Relaxed surfaces of FeTiPt2 (I4/mmm)

Miller indices refer to the conventional cell with roughly a = 3.9 Å, c = 7.7 Å. A slab's termination, or an adsorbate's site, needn't be the most stable one. Unless it was free, the lattice is the bulk crystal's, which may come from another functional.

A (112) slab (4 Fe, 8 Pt and 4 Ti atoms, net moment 11 μB), relaxed in r2SCAN:
16
Lattice="4.7092 0 0 0 5.4971 0 0 0 21.3955" pbc="T T F"
Fe 1.871 2.749 7.272
Ti 1.842 0 7.375
Pt 4.258 1.396 7.406
Pt 4.258 4.101 7.406
Pt 2.328 1.377 9.549
Pt 2.328 4.12 9.549
Fe 4.686 0 9.6
Ti 4.685 2.749 9.599
Ti 3.129 0 11.796
Pt 0.777 1.371 11.847
Fe 3.128 2.749 11.796
Pt 0.777 4.126 11.847
Pt 3.557 1.353 13.99
Ti 1.263 2.749 14.02
Pt 3.557 4.144 13.99
Fe 1.234 0 14.124

A (112) slab with C added as an adsorbate (1 C, 8 Fe, 16 Pt and 8 Ti atoms, net moment 22 μB), relaxed in r2SCAN with the first 16 atoms held:
33
Lattice="4.7092 5.4971 0 -4.7092 5.4971 0 0 0 21.3955" pbc="T T F"
Fe 1.871 2.749 6.022
Fe 1.871 8.246 6.022
Ti -2.867 5.497 6.125
Ti 1.842 5.497 6.125
Pt -0.452 1.396 6.156
Pt -0.452 4.101 6.156
Pt -0.452 6.893 6.156
Pt -0.452 9.598 6.156
Ti -0.024 2.749 8.349
Pt -2.381 4.12 8.299
Pt 2.328 4.12 8.299
Fe -0.023 5.497 8.35
Fe 4.686 5.497 8.35
Pt -2.381 6.874 8.299
Pt 2.328 6.874 8.299
Ti -0.024 8.246 8.349
Ti 3.125 5.494 10.543
Fe -1.582 8.256 10.545
Pt 0.777 1.37 10.596
Fe -1.599 2.765 10.569
Pt 0.749 4.121 10.577
Ti -1.597 5.504 10.555
Pt 0.758 6.862 10.577
Pt 0.772 9.614 10.598
Pt 3.536 4.143 12.746
Pt 3.541 6.841 12.722
Pt -1.132 6.881 12.735
Ti 1.29 2.758 12.767
Pt -0.977 4.149 12.804
Fe -3.526 5.507 12.879
Fe 1.273 5.479 12.86
Ti 1.215 8.223 12.858
C -2.603 4.263 13.829

A (112) slab with C added as an adsorbate (1 C, 8 Fe, 16 Pt and 8 Ti atoms, net moment 20.8 μB), relaxed in r2SCAN with the first 16 atoms held:
33
Lattice="4.7092 5.4971 0 -4.7092 5.4971 0 0 0 21.3955" pbc="T T F"
Fe 1.871 2.749 6.022
Fe 1.871 8.246 6.022
Ti -2.867 5.497 6.125
Ti 1.842 5.497 6.125
Pt -0.452 1.396 6.156
Pt -0.452 4.101 6.156
Pt -0.452 6.893 6.156
Pt -0.452 9.598 6.156
Ti -0.024 2.749 8.349
Pt -2.381 4.12 8.299
Pt 2.328 4.12 8.299
Fe -0.023 5.497 8.35
Fe 4.686 5.497 8.35
Pt -2.381 6.874 8.299
Pt 2.328 6.874 8.299
Ti -0.024 8.246 8.349
Pt 0.789 1.37 10.577
Fe -1.589 2.745 10.579
Pt 0.749 4.114 10.572
Ti -1.598 5.497 10.554
Ti 3.118 5.497 10.587
Pt 0.749 6.88 10.572
Fe -1.589 8.249 10.579
Pt 0.789 9.624 10.577
Pt -1.029 1.368 12.762
Ti 1.426 2.731 12.751
Pt -0.904 4.12 12.81
Fe -3.456 5.497 12.806
Fe 1.477 5.497 12.795
Pt -0.904 6.874 12.81
Ti 1.426 8.263 12.751
Pt -1.029 9.627 12.762
C -1.94 5.497 13.767

A (112) slab with O added as an adsorbate (8 Fe, 1 O, 16 Pt and 8 Ti atoms, net moment 22.3 μB), relaxed in r2SCAN with the first 16 atoms held:
33
Lattice="4.7092 5.4971 0 -4.7092 5.4971 0 0 0 21.3955" pbc="T T F"
Fe 1.871 2.749 6.022
Fe 1.871 8.246 6.022
Ti -2.867 5.497 6.125
Ti 1.842 5.497 6.125
Pt -0.452 1.396 6.156
Pt -0.452 4.101 6.156
Pt -0.452 6.893 6.156
Pt -0.452 9.598 6.156
Ti -0.024 2.749 8.349
Pt -2.381 4.12 8.299
Pt 2.328 4.12 8.299
Fe -0.023 5.497 8.35
Fe 4.686 5.497 8.35
Pt -2.381 6.874 8.299
Pt 2.328 6.874 8.299
Ti -0.024 8.246 8.349
Fe -1.587 2.749 10.539
Ti -1.583 5.514 10.535
Ti 3.129 5.491 10.525
Fe -1.581 8.26 10.533
Pt 0.795 1.367 10.621
Pt 0.736 4.123 10.582
Pt 0.769 6.864 10.561
Pt 0.795 9.61 10.625
Pt -1.134 1.353 12.696
Pt 3.548 4.153 12.725
Pt -1.068 6.895 12.715
Ti 1.326 2.79 12.773
Pt -0.948 4.153 12.752
Fe 1.295 5.519 12.843
Fe -3.462 5.563 12.891
Ti 1.304 8.254 12.868
O -2.786 4.115 13.936

A (112) slab with O added as an adsorbate (8 Fe, 1 O, 16 Pt and 8 Ti atoms, net moment 22.6 μB), relaxed in r2SCAN with the first 16 atoms held:
33
Lattice="4.7092 5.4971 0 -4.7092 5.4971 0 0 0 21.3955" pbc="T T F"
Fe 1.871 2.749 6.022
Fe 1.871 8.246 6.022
Ti -2.867 5.497 6.125
Ti 1.842 5.497 6.125
Pt -0.452 1.396 6.156
Pt -0.452 4.101 6.156
Pt -0.452 6.893 6.156
Pt -0.452 9.598 6.156
Ti -0.024 2.749 8.349
Pt -2.381 4.12 8.299
Pt 2.328 4.12 8.299
Fe -0.023 5.497 8.35
Fe 4.686 5.497 8.35
Pt -2.381 6.874 8.299
Pt 2.328 6.874 8.299
Ti -0.024 8.246 8.349
Ti 3.123 5.509 10.508
Fe -1.589 8.211 10.528
Pt 0.74 9.612 10.528
Pt 0.75 1.373 10.579
Fe -1.591 2.791 10.555
Pt 0.778 4.109 10.638
Ti -1.603 5.473 10.589
Pt 0.789 6.848 10.647
Pt 3.517 6.844 12.692
Pt -1.225 6.881 12.748
Pt -1.125 9.642 12.674
Pt -1.314 4.143 12.831
Fe -3.53 5.489 12.833
Ti 1.224 8.317 12.751
Ti 1.224 2.799 12.919
Fe 1.221 5.534 12.988
O 0.643 4.06 14.064

A (112) slab (8 Fe, 16 Pt and 8 Ti atoms, net moment 22 μB), relaxed in r2SCAN with the first 16 atoms held:
32
Lattice="4.7092 5.4971 0 -4.7092 5.4971 0 0 0 21.3955" pbc="T T F"
Fe 1.871 2.749 6.022
Fe 1.871 8.246 6.022
Ti -2.867 5.497 6.125
Ti 1.842 5.497 6.125
Pt -0.452 1.396 6.156
Pt -0.452 4.101 6.156
Pt -0.452 6.893 6.156
Pt -0.452 9.598 6.156
Ti -0.024 2.749 8.349
Pt -2.381 4.12 8.299
Pt 2.328 4.12 8.299
Fe -0.023 5.497 8.35
Fe 4.686 5.497 8.35
Pt -2.381 6.874 8.299
Pt 2.328 6.874 8.299
Ti -0.024 8.246 8.349
Fe -1.575 2.749 10.549
Fe -1.574 8.248 10.548
Pt 0.786 1.37 10.596
Pt 0.784 4.124 10.595
Ti -1.573 5.495 10.551
Ti 3.134 5.496 10.551
Pt 0.784 6.868 10.594
Pt 0.784 9.623 10.596
Pt -1.126 1.354 12.74
Pt -1.123 4.146 12.742
Pt -1.124 6.851 12.74
Pt -1.125 9.643 12.744
Ti 1.299 2.745 12.766
Ti 1.297 8.246 12.767
Fe -3.449 5.5 12.866
Fe 1.264 5.501 12.866
